Relaxed structures: F-43m LiAlSi(110) on I-42d CuGaSe2(101)

4 cells of LiAlSi(110) on 3 of CuGaSe2(101), with [1-1-1] along [1-3-1]; the film is strained by +4.7% and +0.4% in the plane and −1.0% along its normal. The learned potential PET-MAD placed the film on the substrate, for up to three pairs of terminations. DFT then relaxed up to 6 Å on each side of the interface, with the rest of the substrate held and the rest of the film rigid, and the same atoms of each slab alone.

The interface (44 Al, 30 Cu, 30 Ga, 44 Li, 60 Se and 44 Si atoms), relaxed in r2SCAN+rVV10:
252
Lattice="8.3915 6.1885 0 -8.3915 6.1885 0 0 0 60.48" pbc="T T F"
Se -6.977 5.305 7.078
Se -1.382 5.305 7.078
Se 4.212 5.305 7.078
Se 1.314 2.914 8.089
Se -1.483 9.103 8.089
Se 4.111 9.103 8.089
Ga -5.987 7.027 8.267
Ga -0.393 7.027 8.267
Ga 5.201 7.027 8.267
Ga -2.809 4.657 8.863
Ga 2.785 4.657 8.863
Ga -0.012 10.845 8.863
Se -4.11 6.612 9.642
Se 1.484 6.612 9.642
Se 7.079 6.612 9.642
Cu 0.112 2.336 10.083
Cu -2.685 8.524 10.083
Cu 2.91 8.524 10.083
Se -1.396 4.105 10.78
Se 4.198 4.105 10.78
Se 1.401 10.294 10.78
Cu -5.627 5.978 11.395
Cu -0.032 5.978 11.395
Cu 5.562 5.978 11.395
Se 1.394 1.666 12.014
Se -1.404 7.855 12.014
Se 4.191 7.855 12.014
Ga -2.797 3.527 12.655
Ga 2.797 3.527 12.655
Ga 0 9.715 12.655
Se -4.217 5.39 13.278
Se 1.377 5.39 13.278
Se 6.971 5.39 13.278
Ga 0 1.065 13.902
Ga -2.797 7.253 13.902
Ga 2.797 7.253 13.902
Se -1.399 2.938 14.545
Se -4.196 9.126 14.545
Se 1.399 9.126 14.545
Cu -5.594 4.791 15.15
Cu 0 4.791 15.15
Cu 5.594 4.791 15.15
Se -6.971 6.654 15.774
Se -1.377 6.654 15.774
Se 4.217 6.654 15.774
Cu -2.797 2.329 16.397
Cu 2.797 2.329 16.397
Cu 0 8.518 16.397
Se -4.196 4.183 17.002
Se 1.399 4.183 17.002
Se -1.399 10.371 17.002
Ga -2.797 6.055 17.645
Ga 2.797 6.055 17.645
Ga 0 12.244 17.645
Se -1.42 1.73 18.269
Se -4.217 7.919 18.269
Se 1.377 7.919 18.269
Ga 0 3.593 18.892
Ga -2.797 9.782 18.892
Ga 2.797 9.782 18.892
Se -6.993 5.466 19.535
Se -1.399 5.466 19.535
Se 4.196 5.466 19.535
Cu -5.594 7.32 20.14
Cu 0 7.32 20.14
Cu 5.594 7.32 20.14
Se 1.42 2.994 20.764
Se -1.377 9.183 20.764
Se 4.217 9.183 20.764
Cu -2.797 4.858 21.388
Cu 2.797 4.858 21.388
Cu 0 11.046 21.388
Se -4.196 6.711 21.992
Se 1.399 6.711 21.992
Se 6.993 6.711 21.992
Ga 0 2.396 22.635
Ga -2.797 8.584 22.635
Ga 2.797 8.584 22.635
Se -1.42 4.259 23.259
Se 4.174 4.259 23.259
Se 1.377 10.447 23.259
Ga -5.594 6.122 23.883
Ga 0 6.122 23.883
Ga 5.594 6.122 23.883
Se 1.399 1.806 24.526
Se -1.399 7.995 24.526
Se 4.196 7.995 24.526
Cu -2.797 3.66 25.13
Cu 2.797 3.66 25.13
Cu 0 9.848 25.13
Se -4.174 5.523 25.754
Se 1.42 5.523 25.754
Se 7.014 5.523 25.754
Cu 0.056 1.139 26.392
Cu 2.824 7.356 26.394
Cu -2.663 7.293 26.495
Se -1.281 3.065 26.866
Se -4.146 9.153 26.894
Se 1.375 9.185 26.95
Ga -5.628 4.88 27.562
Ga 5.568 4.871 27.595
Ga -0.014 4.989 27.632
Se -7.069 6.689 28.31
Se 4.215 6.784 28.269
Se -1.439 6.747 28.524
Ga 2.796 2.391 28.741
Ga -2.702 2.472 28.686
Ga 0.083 8.624 28.926
Se -4.097 4.322 29.311
Se 1.655 4.453 29.308
Se -1.446 10.483 29.527
Cu 3.401 5.922 30.401
Cu 0.247 12.13 30.388
Se -1.285 2.073 30.598
Cu -2.917 6.042 30.625
Se -4.47 8.058 30.77
Cu 0.002 4.038 30.925
Se 1.5 8.593 30.92
Cu 4.961 4.004 30.988
Li 4.013 8.983 31.423
Cu -6.22 4.758 31.616
Li -0.648 9.585 31.979
Li 2.452 3.889 32.173
Li -1.857 3.859 32.539
Si 4.462 5.706 32.453
Si -4.046 5.324 32.649
Si 0.193 5.434 32.694
Al 2.195 6.883 32.698
Al -5.937 6.988 32.737
Al 6.593 6.98 32.715
Si 0.316 11.894 32.704
Al -1.909 6.699 32.838
Si -1.847 8.686 34.398
Al 4.456 4.044 34.49
Si 2.418 2.509 34.575
Li 4.445 7.099 34.616
Si 2.371 8.597 34.574
Al 0.35 10.169 34.561
Li 0.326 1.022 34.694
Si -1.82 2.403 34.677
Al -3.9 3.862 34.676
Al 0.267 3.931 34.672
Li -3.941 7.087 34.668
Li 0.247 7.101 34.669
Si 4.488 5.494 36.645
Al -1.817 7.032 36.629
Al 2.383 7.04 36.65
Li -1.822 10.125 36.593
Li -1.81 3.99 36.694
Li 2.404 3.993 36.67
Si -3.917 5.49 36.673
Si 0.287 5.499 36.693
Al -5.995 7.044 36.652
Al 6.571 7.01 36.678
Li 2.37 10.141 36.655
Si 0.284 11.677 36.652
Li 0.285 0.864 38.723
Si -1.812 2.404 38.723
Si 2.384 2.404 38.723
Al -3.911 3.947 38.723
Al 0.285 3.947 38.723
Al 4.481 3.947 38.723
Li -3.91 7.052 38.723
Li 0.285 7.052 38.723
Li 4.481 7.052 38.723
Si -1.812 8.592 38.723
Si 2.384 8.592 38.723
Al 0.285 10.135 38.723
Li -1.812 3.958 40.791
Li 2.383 3.958 40.791
Si -3.91 5.498 40.791
Si 0.286 5.498 40.791
Si 4.481 5.498 40.791
Al -6.009 7.041 40.791
Al -1.813 7.041 40.791
Al 2.383 7.041 40.791
Al 6.579 7.041 40.791
Li -1.812 10.146 40.791
Li 2.383 10.146 40.791
Si 0.286 11.686 40.791
Li 0.285 0.864 42.86
Si -1.812 2.404 42.86
Si 2.384 2.404 42.86
Al -3.911 3.947 42.86
Al 0.285 3.947 42.86
Al 4.481 3.947 42.86
Li -3.91 7.052 42.86
Li 0.285 7.052 42.86
Li 4.481 7.052 42.86
Si -1.812 8.592 42.86
Si 2.384 8.592 42.86
Al 0.285 10.135 42.86
Li -1.812 3.958 44.928
Li 2.383 3.958 44.928
Si -3.91 5.498 44.928
Si 0.286 5.498 44.928
Si 4.481 5.498 44.928
Al -6.009 7.041 44.929
Al -1.813 7.041 44.929
Al 2.383 7.041 44.929
Al 6.579 7.041 44.929
Li -1.812 10.146 44.928
Li 2.383 10.146 44.928
Si 0.286 11.686 44.928
Li 0.285 0.864 46.997
Si -1.812 2.404 46.997
Si 2.384 2.404 46.997
Al -3.911 3.947 46.997
Al 0.285 3.947 46.997
Al 4.481 3.947 46.997
Li -3.91 7.052 46.997
Li 0.285 7.052 46.997
Li 4.481 7.052 46.997
Si -1.812 8.592 46.997
Si 2.384 8.592 46.997
Al 0.285 10.135 46.997
Li -1.812 3.96 49.047
Li 2.384 3.96 49.047
Si -3.908 5.484 49.036
Si 0.288 5.484 49.036
Si 4.483 5.484 49.036
Li -1.812 10.148 49.047
Li 2.384 10.148 49.047
Si 0.287 11.672 49.036
Al -6.006 7.027 49.062
Al -1.811 7.027 49.062
Al 2.385 7.027 49.062
Al 6.581 7.027 49.062
Li 0.286 0.932 51.041
Li -3.909 7.121 51.041
Li 0.286 7.121 51.041
Li 4.482 7.121 51.041
Si -1.809 2.464 51.142
Si 2.386 2.464 51.142
Si -1.809 8.652 51.142
Si 2.386 8.652 51.142
Al -3.907 4.001 51.156
Al 0.289 4.001 51.156
Al 4.485 4.001 51.156
Al 0.289 10.19 51.156
Al -6.006 6.659 52.693
Al -1.81 6.659 52.693
Al 2.386 6.659 52.693
Al 6.582 6.659 52.693
Si -3.908 5.501 53.192
Si 0.288 5.501 53.192
Si 4.484 5.501 53.192
Si 0.288 11.69 53.192
Li -1.81 3.883 53.459
Li 2.386 3.883 53.459
Li -1.81 10.071 53.459
Li 2.386 10.071 53.459

The strained slab of F-43m LiAlSi(110) alone (44 Al, 44 Li and 44 Si atoms), relaxed in r2SCAN+rVV10:
132
Lattice="8.3915 6.1885 0 -8.3915 6.1885 0 0 0 34.56" pbc="T T F"
Li -1.815 3.911 6.652
Li 2.381 3.911 6.652
Li -1.815 10.099 6.652
Li 2.381 10.099 6.652
Si -3.912 5.512 6.942
Si 0.283 5.512 6.942
Si 4.479 5.512 6.942
Si 0.283 11.701 6.942
Al -6.011 6.693 7.418
Al -1.815 6.693 7.418
Al 2.381 6.693 7.418
Al 6.577 6.693 7.418
Si -1.815 2.473 8.971
Si 2.381 2.473 8.971
Al -3.913 3.999 8.98
Al 0.283 3.999 8.98
Al 4.479 3.999 8.98
Si -1.815 8.661 8.971
Si 2.381 8.661 8.971
Al 0.283 10.188 8.98
Li 0.283 0.955 9.105
Li -3.913 7.143 9.105
Li 0.283 7.143 9.105
Li 4.479 7.143 9.105
Li -1.815 3.968 11.077
Li 2.38 3.968 11.077
Si -3.913 5.492 11.091
Si 0.283 5.492 11.091
Si 4.478 5.492 11.091
Al -6.011 7.03 11.082
Al -1.815 7.03 11.082
Al 2.381 7.03 11.082
Al 6.576 7.03 11.082
Li -1.815 10.157 11.077
Li 2.38 10.157 11.077
Si 0.283 11.681 11.091
Li 0.282 0.871 13.143
Si -1.815 2.411 13.143
Si 2.38 2.411 13.143
Al -3.914 3.954 13.143
Al 0.282 3.954 13.143
Al 4.477 3.954 13.143
Li -3.913 7.06 13.143
Li 0.282 7.06 13.143
Li 4.478 7.06 13.143
Si -1.815 8.6 13.143
Si 2.38 8.6 13.143
Al 0.282 10.143 13.143
Li -1.816 3.966 15.212
Li 2.38 3.966 15.212
Si -3.913 5.505 15.212
Si 0.282 5.505 15.212
Si 4.478 5.505 15.212
Al -6.012 7.049 15.212
Al -1.816 7.049 15.212
Al 2.38 7.049 15.212
Al 6.575 7.049 15.212
Li -1.816 10.154 15.212
Li 2.38 10.154 15.212
Si 0.283 11.694 15.212
Li 0.282 0.871 17.28
Si -1.815 2.411 17.28
Si 2.38 2.411 17.28
Al -3.914 3.954 17.281
Al 0.282 3.954 17.281
Al 4.477 3.954 17.281
Li -3.913 7.06 17.28
Li 0.282 7.06 17.28
Li 4.478 7.06 17.28
Si -1.815 8.6 17.28
Si 2.38 8.6 17.28
Al 0.282 10.143 17.281
Li -1.816 3.966 19.349
Li 2.38 3.966 19.349
Si -3.913 5.505 19.349
Si 0.282 5.505 19.349
Si 4.478 5.505 19.349
Al -6.012 7.049 19.349
Al -1.816 7.049 19.349
Al 2.38 7.049 19.349
Al 6.575 7.049 19.349
Li -1.816 10.154 19.349
Li 2.38 10.154 19.349
Si 0.283 11.694 19.349
Li 0.282 0.871 21.418
Si -1.815 2.411 21.418
Si 2.38 2.411 21.418
Al -3.914 3.954 21.418
Al 0.282 3.954 21.418
Al 4.477 3.954 21.418
Li -3.913 7.06 21.418
Li 0.282 7.06 21.418
Li 4.478 7.06 21.418
Si -1.815 8.6 21.418
Si 2.38 8.6 21.418
Al 0.282 10.143 21.418
Li -1.815 3.967 23.468
Li 2.381 3.968 23.468
Si -3.911 5.492 23.456
Si 0.284 5.492 23.456
Si 4.48 5.492 23.456
Al -6.01 7.035 23.482
Al -1.814 7.035 23.482
Al 2.382 7.035 23.482
Al 6.578 7.035 23.482
Li -1.815 10.156 23.468
Li 2.381 10.156 23.468
Si 0.284 11.68 23.456
Li 0.283 0.94 25.462
Li -3.912 7.128 25.462
Li 0.283 7.128 25.462
Li 4.479 7.128 25.462
Si -1.812 2.471 25.563
Si 2.383 2.471 25.563
Al -3.91 4.009 25.576
Al 0.286 4.009 25.576
Al 4.481 4.009 25.576
Si -1.812 8.66 25.563
Si 2.383 8.66 25.563
Al 0.286 10.197 25.576
Al -6.009 6.667 27.113
Al -1.813 6.667 27.113
Al 2.383 6.667 27.113
Al 6.578 6.667 27.113
Si -3.911 5.509 27.613
Si 0.285 5.509 27.613
Si 4.481 5.509 27.613
Si 0.285 11.698 27.613
Li -1.813 3.89 27.88
Li 2.383 3.89 27.88
Li -1.813 10.079 27.88
Li 2.383 10.079 27.88

The interface (44 Al, 30 Cu, 30 Ga, 44 Li, 60 Se and 44 Si atoms), relaxed in r2SCAN+rVV10:
252
Lattice="8.3915 6.1885 0 -8.3915 6.1885 0 0 0 60.48" pbc="T T F"
Se -1.78 1.667 6.955
Se -4.577 7.855 6.955
Se 1.018 7.855 6.955
Cu -0.081 0.382 7.645
Cu -2.878 6.571 7.645
Cu 2.717 6.571 7.645
Cu -0.322 2.949 8.241
Cu -3.119 9.137 8.241
Cu 2.475 9.137 8.241
Se -6.889 5.226 8.538
Se -1.294 5.226 8.538
Se 4.3 5.226 8.538
Ga -5.51 7.199 9.046
Ga 0.085 7.199 9.046
Ga 5.679 7.199 9.046
Se 1.42 2.841 9.791
Se -1.377 9.029 9.791
Se 4.217 9.029 9.791
Ga -2.793 4.752 10.388
Ga 2.802 4.752 10.388
Ga 0.004 10.941 10.388
Se -4.199 6.607 11.026
Se 1.395 6.607 11.026
Se 6.989 6.607 11.026
Cu -0.005 2.265 11.63
Cu -2.803 8.454 11.63
Cu 2.792 8.454 11.63
Se -1.377 4.126 12.253
Se 4.217 4.126 12.253
Se 1.42 10.314 12.253
Cu -5.594 5.989 12.877
Cu 0 5.989 12.877
Cu 5.594 5.989 12.877
Se 1.399 1.654 13.482
Se -1.399 7.842 13.482
Se 4.196 7.842 13.482
Ga -2.797 3.527 14.125
Ga 2.797 3.527 14.125
Ga 0 9.715 14.125
Se -4.217 5.39 14.749
Se 1.377 5.39 14.749
Se 6.971 5.39 14.749
Ga 0 1.065 15.372
Ga -2.797 7.253 15.372
Ga 2.797 7.253 15.372
Se -1.399 2.938 16.015
Se -4.196 9.126 16.015
Se 1.399 9.126 16.015
Cu -5.594 4.791 16.62
Cu 0 4.791 16.62
Cu 5.594 4.791 16.62
Se -6.971 6.654 17.244
Se -1.377 6.654 17.244
Se 4.217 6.654 17.244
Cu -2.797 2.329 17.867
Cu 2.797 2.329 17.867
Cu 0 8.518 17.867
Se -4.196 4.183 18.472
Se 1.399 4.183 18.472
Se -1.399 10.371 18.472
Ga -2.797 6.055 19.115
Ga 2.797 6.055 19.115
Ga 0 12.244 19.115
Se -1.42 1.73 19.739
Se -4.217 7.919 19.739
Se 1.377 7.919 19.739
Ga 0 3.593 20.363
Ga -2.797 9.782 20.363
Ga 2.797 9.782 20.363
Se -6.993 5.466 21.006
Se -1.399 5.466 21.006
Se 4.196 5.466 21.006
Cu -5.594 7.32 21.61
Cu 0 7.32 21.61
Cu 5.594 7.32 21.61
Se 1.42 2.994 22.234
Se -1.377 9.183 22.234
Se 4.217 9.183 22.234
Cu -2.797 4.858 22.858
Cu 2.797 4.858 22.858
Cu 0 11.046 22.858
Se -4.196 6.711 23.462
Se 1.399 6.711 23.462
Se 6.993 6.711 23.462
Ga 0 2.396 24.105
Ga -2.797 8.584 24.105
Ga 2.797 8.584 24.105
Se -1.42 4.259 24.729
Se 4.174 4.259 24.729
Se 1.377 10.447 24.729
Ga -5.594 6.122 25.353
Ga 0 6.122 25.353
Ga 5.594 6.122 25.353
Se 1.416 1.816 25.982
Se -1.42 7.989 26.02
Se 4.215 7.994 25.973
Cu -2.836 3.69 26.582
Cu -0.012 9.839 26.59
Cu 2.894 3.6 26.677
Se 1.445 5.48 27.173
Se 6.972 5.479 27.232
Se -4.139 5.597 27.196
Cu -0.041 1.175 27.751
Cu 2.871 7.289 27.813
Cu -2.822 7.488 27.936
Se 1.544 9.215 28.301
Se -1.428 3.026 28.393
Se 4.094 3.034 28.692
Ga -0.152 5.026 28.919
Ga -5.652 5 28.985
Ga 5.585 4.868 29.157
Se -7.089 6.81 29.629
Se 4.165 6.733 29.735
Se -1.32 6.924 29.751
Ga 0.467 8.538 30.34
Ga -2.699 2.35 30.365
Ga 2.574 2.436 30.63
Se -3.988 4.569 30.685
Se -0.924 10.649 30.703
Se 1.12 4.497 30.904
Li 2.955 6.111 31.9
Li -0.045 0.348 31.952
Li -0.649 6.482 32.251
Li -4.371 6.491 32.418
Si 1.609 8.365 32.559
Si -2.287 2.15 32.705
Al -4.553 3.404 32.779
Al -0.166 3.471 32.867
Si -2.509 8.197 32.855
Si 1.869 2.031 33.008
Al -0.562 9.639 32.956
Al 3.93 3.251 33.276
Si 3.86 5.324 34.576
Al 1.673 6.747 34.605
Al 6.01 6.692 34.614
Li -2.419 3.7 34.72
Si -4.54 5.064 34.733
Si -0.345 5.203 34.696
Li 1.699 9.835 34.686
Si -0.353 11.365 34.731
Al -6.591 6.513 34.781
Al -2.486 6.655 34.767
Li 1.774 3.829 34.867
Li -2.423 9.896 34.903
Si -2.434 2.036 36.727
Si 1.756 2.026 36.736
Al 3.851 3.569 36.75
Li 3.853 6.708 36.736
Si 1.751 8.228 36.73
Li -0.363 0.519 36.772
Al -4.537 3.546 36.765
Al -0.35 3.576 36.751
Li -4.535 6.674 36.777
Li -0.334 6.706 36.774
Si -2.446 8.202 36.806
Al -0.338 9.76 36.776
Li -2.441 3.585 38.823
Li 1.755 3.585 38.823
Si -4.539 5.125 38.823
Si -0.343 5.125 38.823
Si 3.853 5.125 38.823
Al -6.637 6.668 38.823
Al -2.442 6.668 38.823
Al 1.754 6.668 38.823
Al 5.95 6.668 38.823
Li -2.441 9.774 38.823
Li 1.755 9.774 38.823
Si -0.343 11.313 38.823
Li -0.343 0.491 40.891
Si -2.441 2.031 40.891
Si 1.755 2.031 40.891
Al -4.54 3.574 40.892
Al -0.344 3.574 40.892
Al 3.852 3.574 40.892
Li -4.539 6.68 40.891
Li -0.343 6.68 40.891
Li 3.852 6.68 40.891
Si -2.441 8.219 40.891
Si 1.755 8.219 40.891
Al -0.344 9.762 40.892
Li -2.441 3.585 42.96
Li 1.755 3.585 42.96
Si -4.539 5.125 42.96
Si -0.343 5.125 42.96
Si 3.853 5.125 42.96
Al -6.637 6.668 42.96
Al -2.442 6.668 42.96
Al 1.754 6.668 42.96
Al 5.95 6.668 42.96
Li -2.441 9.774 42.96
Li 1.755 9.774 42.96
Si -0.343 11.313 42.96
Li -0.343 0.491 45.029
Si -2.441 2.031 45.029
Si 1.755 2.031 45.029
Al -4.54 3.574 45.029
Al -0.344 3.574 45.029
Al 3.852 3.574 45.029
Li -4.539 6.68 45.029
Li -0.343 6.68 45.029
Li 3.852 6.68 45.029
Si -2.441 8.219 45.029
Si 1.755 8.219 45.029
Al -0.344 9.762 45.029
Li -2.441 3.585 47.097
Li 1.755 3.585 47.097
Si -4.539 5.125 47.097
Si -0.343 5.125 47.097
Si 3.853 5.125 47.097
Al -6.637 6.668 47.097
Al -2.442 6.668 47.097
Al 1.754 6.668 47.097
Al 5.95 6.668 47.097
Li -2.441 9.774 47.097
Li 1.755 9.774 47.097
Si -0.343 11.313 47.097
Li -0.343 0.493 49.148
Si -2.439 2.017 49.136
Si 1.757 2.017 49.136
Li -4.538 6.681 49.148
Li -0.343 6.681 49.148
Li 3.853 6.681 49.148
Si -2.439 8.206 49.136
Si 1.757 8.206 49.136
Al -4.537 3.56 49.162
Al -0.341 3.56 49.162
Al 3.854 3.56 49.162
Al -0.341 9.749 49.162
Li -2.44 3.654 51.141
Li 1.756 3.654 51.141
Li -2.44 9.842 51.141
Li 1.756 9.842 51.141
Si -4.536 5.185 51.242
Si -0.34 5.185 51.242
Si 3.856 5.185 51.242
Si -0.34 11.374 51.242
Al -6.634 6.723 51.256
Al -2.438 6.723 51.256
Al 1.758 6.723 51.256
Al 5.954 6.723 51.256
Al -0.341 3.192 52.793
Al 3.855 3.192 52.793
Al -0.341 9.381 52.793
Al 3.855 9.381 52.793
Si -2.439 2.034 53.292
Si 1.757 2.034 53.292
Si -2.439 8.223 53.292
Si 1.757 8.223 53.292
Li -0.341 0.416 53.559
Li -4.536 6.604 53.559
Li -0.341 6.604 53.559
Li 3.855 6.604 53.559
